Relaxed surfaces of ScMnTiS4 (Imma)

Miller indices refer to the conventional cell with roughly a = 7.2 Å, b = 7.5 Å, c = 10.4 Å. A slab's termination, or an adsorbate's site, needn't be the most stable one. Unless it was free, the lattice is the bulk crystal's, which may come from another functional.

A (110) slab (8 Mn, 32 S, 8 Sc and 8 Ti atoms, net moment 32 μB), relaxed in r2SCAN with the first 26 atoms held:
56
Lattice="7.3865 0 0 0.0357 14.7729 0 0 0 25.3317" pbc="T T F"
S 3.746 3.477 11.317
S 3.763 7.384 11.263
S 3.764 10.864 11.317
S 3.781 14.77 11.263
S 0.153 0.019 11.407
Ti 1.95 1.748 11.362
Sc 5.643 1.748 11.362
S 0.171 7.405 11.407
Ti 1.967 9.134 11.362
Sc 5.661 9.134 11.362
S 0.154 3.499 11.461
S 0.172 10.885 11.461
Mn 3.834 5.437 12.666
Mn 3.852 12.823 12.666
S 1.887 1.762 13.871
S 5.793 1.769 13.925
S 1.905 9.148 13.871
S 5.811 9.156 13.925
Ti 0.14 3.562 13.97
S 1.874 5.354 14.015
Sc 0.149 7.255 13.97
Ti 0.158 10.948 13.97
S 1.892 12.74 14.015
Sc 0.167 14.641 13.97
S 5.78 5.361 14.069
S 5.798 12.748 14.069
S 5.304 5.555 8.53
S 2.2 12.999 8.532
S 1.848 5.738 8.552
S 5.503 13.064 8.61
S 2.171 9.301 8.731
S 5.337 1.773 8.757
S 5.565 9.032 8.769
S 1.993 1.727 8.868
Sc 3.646 3.667 8.882
Sc 3.916 11.188 8.886
Ti 3.716 0.029 8.991
Ti 3.661 7.348 8.964
Mn 0.389 7.855 8.959
Mn 7.253 5.198 9.853
Mn 0.176 12.867 9.872
Mn 3.851 1.657 15.429
Mn 3.639 9.006 15.409
Ti 5.735 5.245 16.345
Sc 2.106 5.399 16.445
Mn 6.229 9.207 16.435
Sc 2.202 12.715 16.427
Ti 5.86 12.751 16.366
S 0.176 3.734 16.51
S 0.063 7.092 16.599
S 0.305 11.009 16.577
S 0.228 14.328 16.577
S 4.058 14.353 16.723
S 3.965 3.718 16.773
S 4.033 7.076 16.765
S 4.208 10.926 16.806

A (110) slab (4 Mn, 16 S, 4 Sc and 4 Ti atoms, net moment 16 μB), relaxed in r2SCAN with the first 14 atoms held:
28
Lattice="7.3865 0 0 -0.0179 7.3864 0 0 0 24.1268" pbc="T T F"
S 1.853 2.03 10.112
S 1.852 5.51 10.058
Ti 0.057 3.759 10.157
Sc 3.75 3.759 10.157
S 5.647 5.488 10.202
S 5.648 2.008 10.256
Mn 1.941 0.07 11.461
S -0.006 3.745 12.666
S 3.9 3.738 12.72
S 7.368 0.153 12.81
Ti 5.634 1.945 12.765
Sc 5.625 5.639 12.765
S 3.888 0.146 12.864
Mn 1.94 3.821 14.069
S 0.219 7.312 7.322
S 3.504 7.34 7.461
S 3.498 3.846 7.573
Sc 1.851 1.87 7.664
S 0.164 3.831 7.696
Ti 1.866 5.583 7.788
Mn 5.623 0.054 8.674
Sc 0.389 0.095 15.213
Ti 3.888 0.154 15.165
Mn 4.485 3.608 15.206
S 5.803 1.722 15.427
S 5.658 5.759 15.375
S 2.24 1.916 15.55
S 2.175 5.766 15.512

A (001) slab (4 Mn, 16 S, 4 Sc and 4 Ti atoms, net moment 16 μB), relaxed in r2SCAN with the first 14 atoms held:
28
Lattice="7.3115 0 0 0 7.443 0 0 0 24.1035" pbc="T T F"
Mn 0 5.582 10.1
S 0 0.141 11.424
S 3.656 0.141 11.355
Ti 1.828 1.861 11.389
Ti 5.484 1.861 11.389
S 0 3.58 11.424
S 3.656 3.58 11.355
Mn 3.656 5.582 12.679
S 1.764 1.861 13.883
S 5.547 1.861 13.883
Sc 0 0 14.004
Sc 0 3.721 14.004
S 1.764 5.582 14.126
S 5.547 5.582 14.126
S 1.891 5.582 8.611
S 5.42 5.582 8.611
S 2.083 1.861 8.721
S 5.229 1.861 8.721
Sc 3.656 3.863 8.926
Sc 3.656 7.301 8.926
Mn 0 1.861 9.501
Mn 3.656 1.861 15.497
Ti 1.815 5.582 16.435
Ti 5.497 5.582 16.435
S 0 3.957 16.598
S 0 7.207 16.598
S 3.656 3.97 16.751
S 3.656 7.194 16.751

A (211) slab (8 Mn, 32 S, 8 Sc and 8 Ti atoms, net moment 32 μB), relaxed in r2SCAN with the first 19 atoms held:
56
Lattice="7.3865 0 0 -3.6543 12.3056 0 0 0 27.4025" pbc="T T F"
Mn 1.958 0.639 11.799
S 5.621 2.955 12.105
S 2.029 2.997 12.244
S 3.731 9.09 12.213
S 0.251 9.106 12.265
Sc 2.006 7.349 12.978
S 0.282 5.608 13.743
S 3.762 5.592 13.691
S 1.984 11.7 13.712
S -1.608 11.742 13.851
Mn 5.709 1.752 14.157
Ti 2.015 4.004 14.543
Ti 0.188 10.156 14.543
Sc 3.881 10.156 14.543
Mn -1.678 6.255 14.93
S 1.985 8.571 15.235
S 3.749 2.399 15.344
S 0.269 2.415 15.396
S -1.607 8.613 15.375
S 4.283 6.331 7.29
S 1.782 0.146 7.367
S 5.602 0.32 7.643
Mn 1.627 2.139 8.496
Sc 0.033 11.156 8.47
Ti 3.699 11.295 8.584
Ti 5.198 4.956 8.737
S -1.971 9.516 8.839
S -0.209 3.582 8.938
Mn 3.395 7.558 9.106
S 1.979 9.568 9.079
S 3.62 3.294 9.195
Sc 5.549 1.709 9.815
S 7.36 0.078 10.664
S -1.815 6.186 10.695
S 2.022 6.173 10.671
S 0.219 12.263 10.65
Mn -1.658 8.61 11.004
Ti 3.805 4.544 11.378
Sc 0.164 4.554 11.425
Ti 2.007 10.666 11.355
Sc 1.964 0.671 16.176
S 0.127 11.274 16.825
S 2.03 5.065 16.875
S 5.806 5.041 16.979
S 4.064 11.172 16.966
Mn 5.763 0.096 17.384
Mn 2.265 7.479 17.411
Sc 3.853 3.393 17.548
Ti -1.518 9.527 17.495
Ti 0.242 3.555 17.974
S 1.979 1.975 18.406
S 0.351 8.384 18.542
S 5.773 2.081 18.575
S 4.268 8.039 18.637
Sc -1.167 6.573 18.881
S 0.156 4.733 19.871

A (011) slab (8 Mn, 32 S, 8 Sc and 8 Ti atoms, net moment 32 μB), relaxed in r2SCAN:
56
Lattice="7.3865 0 0 0.1492 12.7064 0 0 0 27.0283" pbc="T T F"
Sc 0.292 0.032 8.055
S 3.801 4.426 8.798
S 5.692 0.99 8.913
S 5.459 7.396 8.945
S 7.393 4.2 9.004
S 2.021 7.511 8.979
S 0.227 10.609 9.081
S 2.019 1.095 9.239
S 3.762 10.559 9.189
Mn 4.058 2.444 9.908
Mn 7.378 8.282 9.972
Sc 1.936 5.295 10.221
Ti 3.794 8.335 10.226
Ti 5.564 5.186 10.277
Ti 7.36 2.23 10.42
Sc 5.644 11.579 10.533
Ti 2.039 11.615 10.558
S 3.796 6.373 11.7
S 0.037 0.04 11.809
S 5.53 3.207 11.839
S 7.394 6.327 11.797
S 1.757 3.247 11.892
S 5.585 9.452 11.933
S 2.072 9.521 11.978
S 3.828 12.552 12.057
Mn 3.624 2.096 12.881
Mn 0.15 8.44 12.978
Sc 7.369 4.318 13.395
Sc 3.821 10.47 13.634
Mn 3.653 6.347 14.05
Mn 0.179 12.692 14.147
S 7.362 2.236 14.971
S 1.732 5.267 15.05
S 5.605 5.336 15.095
S 2.047 11.541 15.136
S 3.617 2.041 15.219
S 3.796 8.461 15.232
S 5.66 11.581 15.189
S 7.394 8.415 15.328
Ti 1.765 3.172 16.47
Sc 5.546 3.208 16.496
Ti 3.83 12.557 16.608
Ti 7.396 6.453 16.802
Sc 1.867 9.493 16.808
Ti 5.626 9.602 16.752
Mn 3.812 6.505 17.057
Mn 7.132 12.344 17.12
S 1.636 0.986 17.789
S 7.428 4.229 17.839
S 3.576 4.179 17.948
S 1.783 7.277 18.049
S 3.797 10.588 18.024
S 5.349 1.092 18.115
S 5.731 7.392 18.084
S 7.389 10.362 18.23
Sc 3.362 2.049 18.973

A (110) slab (8 Mn, 32 S, 8 Sc and 8 Ti atoms, net moment 32 μB), relaxed in r2SCAN with the first 16 atoms held:
56
Lattice="7.3865 0 0 0.0357 14.7729 0 0 0 25.5298" pbc="T T F"
Mn 0.083 5.445 11.461
Mn 0.101 12.832 11.461
S 3.746 3.477 12.72
S 3.763 7.384 12.666
S 3.764 10.864 12.72
S 3.781 14.77 12.666
S 0.153 0.019 12.81
Ti 1.95 1.748 12.765
Sc 5.643 1.748 12.765
S 0.171 7.405 12.81
Ti 1.967 9.134 12.765
Sc 5.661 9.134 12.765
S 0.154 3.499 12.864
S 0.172 10.885 12.864
Mn 3.834 5.437 14.069
Mn 3.852 12.823 14.069
S 7.317 14.518 7.253
S 7.336 11.277 7.374
S 3.85 11.274 7.58
S 3.774 14.638 7.645
Sc 1.875 12.897 7.705
Ti 5.522 12.967 7.902
Mn 0.058 9.775 9.111
Mn 0.077 0.969 9.208
S 2.042 5.536 9.977
S 5.474 5.525 10.037
Ti 3.823 14.757 10.039
Sc 3.736 10.926 10.104
S 2.022 1.808 10.231
S 5.495 1.824 10.178
S 5.464 9.024 10.169
S 2.024 9.051 10.211
S 2.055 12.921 10.166
S 5.491 12.897 10.228
Sc 3.748 3.713 10.291
Ti 3.745 7.136 10.343
Ti 0.172 3.746 15.187
Sc 0.169 7.169 15.239
S 1.893 1.831 15.319
S 1.895 9.074 15.299
S 5.848 12.758 15.301
S 5.84 1.858 15.36
S 5.809 9.058 15.352
S 1.898 12.734 15.364
Sc 0.217 14.729 15.426
S 5.829 5.357 15.493
Ti 0.13 10.898 15.491
S 1.875 5.346 15.552
Mn 3.84 9.913 16.322
Mn 3.859 1.107 16.418
Ti 5.817 12.688 17.628
Sc 2.078 12.758 17.825
S 0.179 11.017 17.884
S 0.103 14.381 17.949
S 4.004 14.378 18.156
S 4.023 11.137 18.277
